Relaxed surfaces of HfCu4Si2 (P42/mnm)

Miller indices refer to the conventional cell with roughly a = 7.1 Å, c = 3.8 Å. A slab's termination, or an adsorbate's site, needn't be the most stable one. Unless it was free, the lattice is the bulk crystal's, which may come from another functional.

A (211) slab (40 Cu, 10 Hf and 20 Si atoms), relaxed in r2SCAN:
70
Lattice="7.9603 0 0 -3.6027 9.6646 0 0 0 26.3108" pbc="T T F"
Cu 5.088 0.008 7.63
Si 3.882 1.988 7.581
Cu 2.806 7.277 7.944
Si 0.002 1.518 7.967
Cu 1.836 2.891 8.084
Cu 1.304 5.428 8.291
Cu -0.484 3.775 8.447
Si 0.609 7.683 8.392
Cu -1.147 6.176 8.533
Hf -1.443 9.597 8.463
Hf 4.269 4.608 8.552
Cu 5.83 1.974 8.935
Si 4.873 7.333 8.853
Cu 3.562 9.354 9.085
Cu 3.402 2.153 9.96
Si 2.089 4.151 10.062
Cu 1.091 9.541 10.08
Si 6.107 3.808 10.378
Cu 0.022 5.163 10.566
Cu -0.435 7.698 10.576
Hf 0.384 2.035 10.747
Hf 2.552 6.909 10.714
Cu 5.528 6.089 10.81
Cu -2.906 8.592 10.919
Si 2.598 0.281 11.137
Cu 4.017 4.209 11.433
Si 2.983 9.624 11.402
Cu 5.352 1.962 11.605
Cu 1.589 4.48 12.349
Si 0.341 6.494 12.439
Cu 2.882 2.189 12.499
Si 4.333 6.096 12.831
Cu -1.746 7.493 12.896
Cu 1.336 0.354 13.125
Hf -1.424 4.351 13.155
Cu 3.776 8.348 13.186
Hf 0.755 9.184 13.155
Cu 6.858 1.21 13.415
Si 0.78 2.607 13.48
Cu 2.231 6.514 13.811
Si 4.772 2.208 13.871
Cu 3.524 4.222 13.961
Cu -0.24 6.741 14.706
Cu 1.095 4.494 14.878
Si -1.473 8.743 14.909
Si 2.514 8.421 15.174
Cu 0.059 0.11 15.392
Cu -0.416 2.613 15.5
Hf 2.561 1.794 15.597
Hf 4.729 6.667 15.564
Cu 5.547 1.004 15.735
Cu 5.09 3.539 15.745
Si -0.995 4.895 15.933
Si 3.024 4.552 16.249
Cu 0.418 8.826 16.231
Cu 1.71 6.55 16.35
Cu -2.052 9.013 17.226
Cu -0.717 6.728 17.376
Si 0.239 1.37 17.458
Cu 6.259 2.526 17.778
Hf 0.843 4.095 17.759
Hf 2.953 8.77 17.848
Si 4.503 1.019 17.919
Cu 5.597 4.927 17.864
Cu 3.808 3.274 18.02
Cu 3.276 5.812 18.227
Si 5.111 7.185 18.344
Cu 2.306 1.425 18.367
Si 1.23 6.715 18.73
Cu 0.025 8.695 18.68

A (221) slab (40 Cu, 10 Hf and 20 Si atoms), relaxed in r2SCAN with the first 28 atoms held:
70
Lattice="9.9022 0 0 4.9511 9.0482 0 0 0 25.0637" pbc="T T F"
Cu 2.782 2.491 10.609
Cu 7.12 2.491 10.609
Hf 4.951 4.754 10.608
Si 7.781 4.754 10.608
Si 12.023 4.754 10.608
Cu 7.12 7.017 10.607
Cu 12.685 7.017 10.607
Cu 3.712 0.062 10.865
Cu 6.19 0.062 10.865
Si 4.951 2.009 11.348
Hf 9.902 6.339 11.644
Si 9.902 1.621 11.941
Cu 8.663 3.568 12.423
Cu 11.141 3.568 12.423
Cu 2.169 1.138 12.679
Cu 7.734 1.138 12.679
Cu 7.12 5.661 12.681
Cu 12.685 5.661 12.681
Hf 4.951 7.924 12.68
Si 7.781 7.924 12.68
Si 12.023 7.924 12.68
Cu 3.712 3.232 12.937
Cu 6.19 3.232 12.937
Si 4.951 5.178 13.42
Hf 4.951 0.46 13.716
Si 9.902 4.791 14.013
Cu 8.663 6.737 14.495
Cu 11.141 6.737 14.495
Si 4.951 4.309 7.821
Hf 4.951 9.007 7.874
Cu 3.679 6.277 8.33
Cu 6.223 6.277 8.33
Si 2.05 1.636 8.383
Si 7.852 1.636 8.383
Cu 2.8 3.851 8.527
Cu 7.102 3.851 8.527
Cu 7.683 8.432 8.513
Cu 12.121 8.432 8.513
Hf 4.951 1.725 8.676
Cu 8.661 5.967 8.839
Cu 11.143 5.967 8.839
Si 9.902 7.933 9.09
Hf 9.902 3.16 9.616
Si 4.951 7.484 9.952
Cu 1.263 0.431 10.382
Cu 8.639 0.431 10.382
Hf 9.902 2.088 14.727
Cu 7.722 4.318 14.717
Cu 12.082 4.318 14.717
Cu 7.078 8.802 14.726
Cu 12.727 8.802 14.726
Si 2.842 2.034 14.788
Si 7.06 2.034 14.788
Cu 3.715 6.364 15.033
Cu 6.187 6.364 15.033
Si 4.951 8.295 15.597
Hf 4.951 3.628 15.758
Si 9.902 7.943 16.29
Cu 3.724 0.855 16.536
Cu 6.178 0.855 16.536
Hf 9.902 5.139 16.715
Cu 7.662 7.456 16.756
Cu 12.143 7.456 16.756
Cu 1.291 0.684 16.902
Cu 8.612 0.684 16.902
Cu 2.185 2.987 16.852
Cu 7.717 2.987 16.852
Si 7.101 5.189 16.879
Si 12.703 5.189 16.879
Si 9.902 2.578 17.506

A (110) slab (48 Cu, 12 Hf and 24 Si atoms), relaxed in r2SCAN with the first 32 atoms held:
84
Lattice="7.5735 0 0 3.7867 9.9022 0 0 0 29.8533" pbc="T T F"
Cu 3.787 2.782 12.451
Cu 7.573 2.782 12.451
Cu 3.787 7.12 12.451
Cu 7.573 7.12 12.451
Si 3.787 4.951 13.333
Si 7.573 4.951 13.333
Cu 1.893 1.239 13.381
Cu 5.68 1.239 13.381
Cu 5.68 8.663 13.381
Cu 9.467 8.663 13.381
Si 0 0 14.042
Si 3.787 0 14.042
Cu 1.893 3.712 13.994
Cu 5.68 3.712 13.994
Cu 5.68 6.19 13.994
Cu 9.467 6.19 13.994
Cu 3.787 2.169 14.924
Cu 7.573 2.169 14.924
Cu 3.787 7.734 14.924
Cu 7.573 7.734 14.924
Hf 1.893 0 16.163
Hf 5.68 0 16.163
Si 1.893 2.83 16.163
Si 5.68 2.83 16.163
Hf 3.787 4.951 16.163
Hf 7.573 4.951 16.163
Si 5.68 7.072 16.163
Si 9.467 7.072 16.163
Cu 3.787 2.169 17.402
Cu 7.573 2.169 17.402
Cu 3.787 7.734 17.402
Cu 7.573 7.734 17.402
Cu 7.573 2.268 7.734
Cu 3.787 7.63 7.731
Si 7.573 0.002 8.216
Si 7.573 9.864 8.473
Cu 1.895 3.671 8.597
Cu 5.678 3.671 8.597
Cu 5.684 6.227 8.593
Cu 9.463 6.227 8.593
Si 3.787 4.945 8.948
Si 7.573 4.957 8.958
Cu 1.885 1.2 9.055
Cu 5.688 1.2 9.055
Cu 5.652 8.693 9.059
Cu 9.495 8.693 9.059
Cu 3.787 2.711 9.882
Cu 7.573 7.207 9.871
Cu 7.573 2.843 10.042
Cu 3.787 7.051 10.043
Hf 0 0 11.209
Hf 3.787 0 11.244
Si 1.904 2.112 11.197
Si 5.67 2.112 11.197
Hf 1.895 4.951 11.225
Hf 5.678 4.951 11.225
Si 5.689 7.787 11.2
Si 9.457 7.787 11.2
Si 3.787 0.011 18.305
Cu 1.866 3.705 18.313
Cu 5.707 3.705 18.313
Cu 5.709 6.199 18.313
Cu 9.438 6.199 18.313
Si 3.787 9.891 18.307
Si 3.787 4.955 18.895
Cu 1.868 1.272 19.04
Cu 5.705 1.272 19.04
Si 7.573 4.95 19.024
Cu 5.706 8.631 19.04
Cu 9.441 8.631 19.04
Cu 3.787 2.725 19.845
Cu 3.787 7.182 19.847
Cu 7.573 2.829 20.171
Cu 7.573 7.074 20.169
Hf 1.971 4.952 20.896
Hf 5.603 4.952 20.896
Hf 3.787 0.008 21.012
Hf 3.787 9.895 21.01
Si 1.944 2.119 21.364
Si 5.629 2.119 21.364
Si 5.632 7.784 21.365
Si 9.515 7.784 21.365
Cu 3.787 3.522 22.214
Cu 3.787 6.382 22.214

A (001) slab (24 Cu, 6 Hf and 12 Si atoms), relaxed in r2SCAN:
42
Lattice="7.0019 0 0 0 7.0019 0 0 0 24.4668" pbc="T T F"
Si 1.9 1.9 7.362
Si 5.102 5.102 7.362
Cu 4.118 1.075 7.559
Cu 5.927 2.884 7.559
Cu 1.075 4.118 7.559
Cu 2.884 5.927 7.559
Hf 0 0 7.772
Hf 3.501 3.501 9.26
Cu 2.401 0.67 9.421
Si 5.475 1.526 9.379
Cu 0.67 2.401 9.421
Cu 6.332 4.601 9.421
Si 1.526 5.475 9.379
Cu 4.601 6.332 9.421
Hf 0 0 11.264
Cu 4.154 1.094 11.276
Si 2.012 2.012 11.307
Cu 5.908 2.848 11.276
Cu 1.094 4.154 11.276
Si 4.99 4.99 11.307
Cu 2.848 5.908 11.276
Cu 2.407 0.653 13.191
Si 5.513 1.489 13.16
Cu 0.653 2.407 13.191
Hf 3.501 3.501 13.203
Cu 6.349 4.595 13.191
Si 1.489 5.513 13.16
Cu 4.595 6.349 13.191
Cu 4.171 1.1 15.046
Cu 5.902 2.831 15.046
Cu 1.1 4.171 15.046
Cu 2.831 5.902 15.046
Si 1.974 1.974 15.088
Si 5.027 5.027 15.088
Hf 0 0 15.207
Hf 3.501 3.501 16.695
Cu 2.426 0.617 16.908
Cu 0.617 2.426 16.908
Cu 6.385 4.576 16.908
Cu 4.576 6.385 16.908
Si 5.401 1.601 17.105
Si 1.601 5.401 17.105

A (210) slab (64 Cu, 16 Hf and 32 Si atoms), relaxed in r2SCAN:
112
Lattice="3.7867 0 0 0 31.3136 0 0 0 27.5254" pbc="T T F"
Cu 1.893 23.145 7.848
Hf 1.893 29.66 7.901
Cu 1.893 7.222 7.978
Cu 0 11.305 8.136
Cu 0 27.436 8.066
Si 1.893 1.081 8.304
Cu 1.893 25.709 8.349
Si 1.893 16.879 8.391
Si 0 24.307 8.436
Si 0 8.416 8.486
Cu 1.893 9.749 8.506
Cu 0 21.919 8.725
Cu 0 6.094 8.929
Cu 0 15.731 9.089
Hf 0 18.687 9.081
Hf 0 2.982 9.242
Si 0 13.35 9.221
Si 1.893 20.742 9.267
Cu 0 0.12 9.355
Si 1.893 4.963 9.453
Cu 1.893 11.983 9.675
Si 0 29.091 9.704
Cu 1.893 27.687 9.875
Cu 0 25.919 10.145
Cu 0 10.044 10.185
Cu 1.893 14.416 10.247
Hf 1.893 23.513 10.566
Hf 1.893 7.704 10.74
Cu 1.893 16.908 10.725
Cu 1.893 30.039 10.701
Cu 1.893 1.234 10.779
Cu 0 21.013 10.953
Cu 0 5.295 11.194
Cu 1.893 19.35 11.324
Cu 1.893 3.64 11.532
Si 1.893 10.475 11.491
Si 1.893 26.15 11.596
Cu 0 15.558 11.742
Si 0 17.932 11.697
Si 0 2.238 11.858
Hf 0 12.534 12
Cu 0 31.204 12.006
Hf 0 28.14 12.33
Cu 0 9.432 12.52
Si 0 22.781 12.5
Cu 0 25.118 12.5
Si 0 7.068 12.731
Si 1.893 14.549 12.65
Cu 1.893 21.439 12.772
Cu 1.893 5.71 13.048
Si 1.893 30.183 12.985
Cu 0 19.719 13.149
Cu 0 3.995 13.395
Cu 1.893 23.768 13.602
Cu 1.893 8.104 13.711
Hf 1.893 17.231 13.67
Cu 1.893 10.684 13.815
Hf 1.893 1.558 13.855
Cu 1.893 26.334 13.924
Cu 0 14.793 14.13
Cu 0 30.383 14.376
Cu 1.893 13.078 14.478
Si 1.893 19.919 14.54
Si 0 11.721 14.795
Cu 1.893 28.662 14.753
Si 1.893 4.239 14.875
Cu 0 9.356 15.005
Cu 0 24.984 15.026
Si 0 27.321 15.025
Hf 0 21.962 15.196
Hf 0 6.255 15.525
Cu 0 18.898 15.52
Si 0 16.55 15.668
Si 0 0.856 15.829
Cu 0 3.23 15.784
Si 1.893 23.951 15.929
Si 1.893 8.314 16.034
Cu 1.893 15.149 15.993
Cu 1.893 30.752 16.201
Cu 0 13.493 16.331
Cu 0 29.088 16.572
Cu 1.893 17.554 16.747
Cu 1.893 1.88 16.801
Hf 1.893 11.084 16.786
Cu 1.893 20.063 16.825
Hf 1.893 26.589 16.959
Cu 1.893 4.372 17.278
Cu 0 8.744 17.34
Cu 0 24.183 17.38
Cu 1.893 22.414 17.65
Si 0 21.011 17.822
Cu 1.893 6.805 17.85
Si 1.893 13.826 18.073
Cu 0 18.669 18.17
Si 0 5.438 18.304
Hf 0 15.806 18.283
Si 1.893 29.359 18.259
Hf 0 0.101 18.445
Cu 0 3.057 18.437
Cu 0 12.694 18.596
Cu 0 28.182 18.801
Cu 1.893 9.039 19.019
Si 0 10.373 19.039
Si 1.893 1.909 19.134
Si 0 25.795 19.089
Si 1.893 17.707 19.221
Cu 1.893 24.393 19.177
Cu 0 7.483 19.389
Cu 1.893 11.566 19.548
Cu 0 22.666 19.46
Hf 1.893 20.442 19.624
Cu 1.893 26.957 19.677

A (201) slab (32 Cu, 8 Hf and 16 Si atoms), relaxed in r2SCAN:
56
Lattice="7.0019 0 0 0 10.3143 0 0 0 24.9653" pbc="T T F"
Cu 4.074 4.851 7.726
Cu 4.587 7.56 7.668
Si 4.957 9.825 7.742
Si 1.985 4.118 8.088
Hf 3.516 1.85 8.279
Cu 2.416 6.55 8.416
Cu 2.81 9.068 8.516
Cu 6.305 1.053 8.818
Cu 5.903 3.621 8.811
Si 5.638 5.981 8.935
Si 1.461 0.424 9.323
Hf 6.945 8.451 9.319
Cu 1.077 2.724 9.716
Cu 0.705 5.275 9.689
Cu 4.15 7.563 10.139
Cu 4.563 10.148 10.128
Si 5.041 2.162 10.449
Hf 3.531 4.571 10.538
Si 1.967 7.016 10.661
Cu 2.362 9.326 11.037
Cu 2.825 1.524 11.062
Cu 5.942 6.374 11.297
Cu 6.387 3.831 11.384
Si 5.531 8.699 11.668
Hf 0.015 0.796 11.865
Si 1.513 3.199 12.04
Cu 1.15 5.516 12.254
Cu 0.672 8.076 12.317
Cu 4.173 0.086 12.648
Cu 4.651 2.647 12.711
Si 5.014 4.964 12.925
Hf 3.516 7.366 13.101
Si 2.03 9.778 13.298
Cu 2.887 4.332 13.581
Cu 2.441 1.789 13.669
Cu 6.326 6.639 13.903
Cu 5.863 9.151 13.929
Si 5.468 1.147 14.305
Hf 0.03 3.592 14.427
Si 1.54 6 14.516
Cu 0.649 0.6 14.827
Cu 1.062 8.329 14.837
Cu 4.578 5.439 15.249
Cu 4.206 2.888 15.277
Si 4.961 7.739 15.642
Hf 3.444 10.026 15.646
Si 2.137 2.182 16.031
Cu 2.804 7.11 16.148
Cu 2.402 4.542 16.154
Cu 6.311 9.408 16.449
Cu 5.917 1.612 16.549
Hf 0.015 6.313 16.686
Si 5.486 4.045 16.877
Cu 0.573 3.312 17.239
Si 1.456 8.652 17.224
Cu 1.086 0.603 17.298

A (111) slab (64 Cu, 16 Hf and 32 Si atoms), relaxed in r2SCAN:
112
Lattice="7.9603 0 0 -3.6027 15.5076 0 0 0 27.0314" pbc="T T F"
Hf 7.636 0.247 7.963
Cu 4.824 0.917 8.061
Cu 6.307 2.795 8.076
Cu 3.027 8.777 8.105
Cu 4.514 10.653 8.076
Cu 2.366 1.404 8.305
Si 4.032 3.049 8.321
Si 2.265 10.94 8.275
Cu 3.532 12.917 8.304
Cu 5.17 5.052 8.373
Cu 0.596 9.339 8.399
Si 0.473 2.545 8.918
Si -2.01 14.207 8.916
Si 3.887 6.846 8.959
Si -1.439 10.168 8.988
Si 1.993 14.468 8.962
Si -0.123 6.456 9.083
Hf 2.1 4.751 9.188
Hf 0.222 12.365 9.23
Cu -0.787 4.372 9.746
Cu 1.755 7.555 9.778
Cu -2.565 12.128 9.807
Cu -0.101 15.231 9.769
Cu 5.79 6.474 10.321
Cu -0.616 8.414 10.346
Cu 1.129 0.674 10.371
Cu 3.961 14.239 10.394
Hf 4.373 9.174 10.527
Hf 6.154 1.433 10.558
Cu 3.19 2.231 10.567
Cu 4.706 4.113 10.624
Cu 2.898 11.902 10.577
Cu 1.42 10.003 10.653
Cu 0.715 3.045 11.243
Cu 3.389 6.386 11.26
Cu -1.101 10.761 11.286
Cu 1.55 14.126 11.275
Si 2.638 4.233 11.816
Si 0.838 11.976 11.843
Si 3.905 0.494 11.97
Si 6.578 3.844 11.977
Hf 0.378 6.04 11.986
Si 2.126 8.257 12.004
Si 4.736 11.564 11.997
Hf -1.452 13.779 11.965
Si 7.939 0.017 12.303
Si 6.128 7.782 12.251
Cu 1.861 1.326 12.765
Cu 5.303 5.653 12.768
Cu 0.054 9.059 12.787
Cu 3.49 13.396 12.783
Cu 5.819 0.118 13.286
Cu 7.373 2.067 13.285
Cu 4.022 7.862 13.308
Cu 5.558 9.805 13.309
Hf 4.375 2.86 13.479
Hf 2.538 10.617 13.553
Cu 1.356 3.672 13.723
Cu 2.892 5.615 13.723
Cu -0.46 11.411 13.746
Cu 1.095 13.359 13.745
Cu 3.424 0.081 14.248
Cu 6.86 4.418 14.245
Cu 1.611 7.824 14.263
Cu 5.052 12.151 14.266
Si -1.026 13.46 14.729
Si 0.786 5.695 14.78
Si 2.178 1.913 15.034
Si 4.788 5.22 15.027
Hf -1.425 7.437 15.046
Si 0.335 9.633 15.054
Si 3.009 12.983 15.062
Hf -3.197 15.206 15.067
Si 6.076 1.501 15.188
Si 4.276 9.244 15.215
Cu 0.055 2.716 15.745
Cu 3.524 7.091 15.772
Cu -1.761 10.432 15.789
Cu 1.761 14.859 15.756
Cu 5.494 3.474 16.379
Cu 2.208 9.364 16.407
Cu 4.016 1.575 16.455
Hf 2.541 4.303 16.505
Cu 3.724 11.246 16.465
Hf 0.76 12.044 16.473
Cu -0.65 14.746 16.637
Cu -0.431 5.063 16.685
Cu 1.124 7.003 16.711
Cu -2.175 12.803 16.66
Cu 1.518 1.35 17.225
Cu 5.158 5.923 17.253
Cu -0.26 9.105 17.286
Cu 3.412 13.754 17.262
Hf 6.692 1.112 17.801
Hf 4.814 8.726 17.843
Si -0.924 7.022 17.949
Si 0.393 3.31 18.044
Si 3.026 6.632 18.073
Si -1.52 10.932 18.113
Si 1.318 14.516 18.07
Si -2.639 14.778 18.115
Cu 6.318 4.138 18.633
Cu 3.382 0.56 18.727
Cu 1.744 8.425 18.658
Si 2.882 10.429 18.711
Cu 4.547 12.073 18.727
Si 4.649 2.537 18.757
Cu 3.887 4.7 18.926
Cu 2.399 2.825 18.955
Cu 0.607 10.682 18.955
Cu 2.09 12.56 18.971
Hf -0.722 13.23 19.068
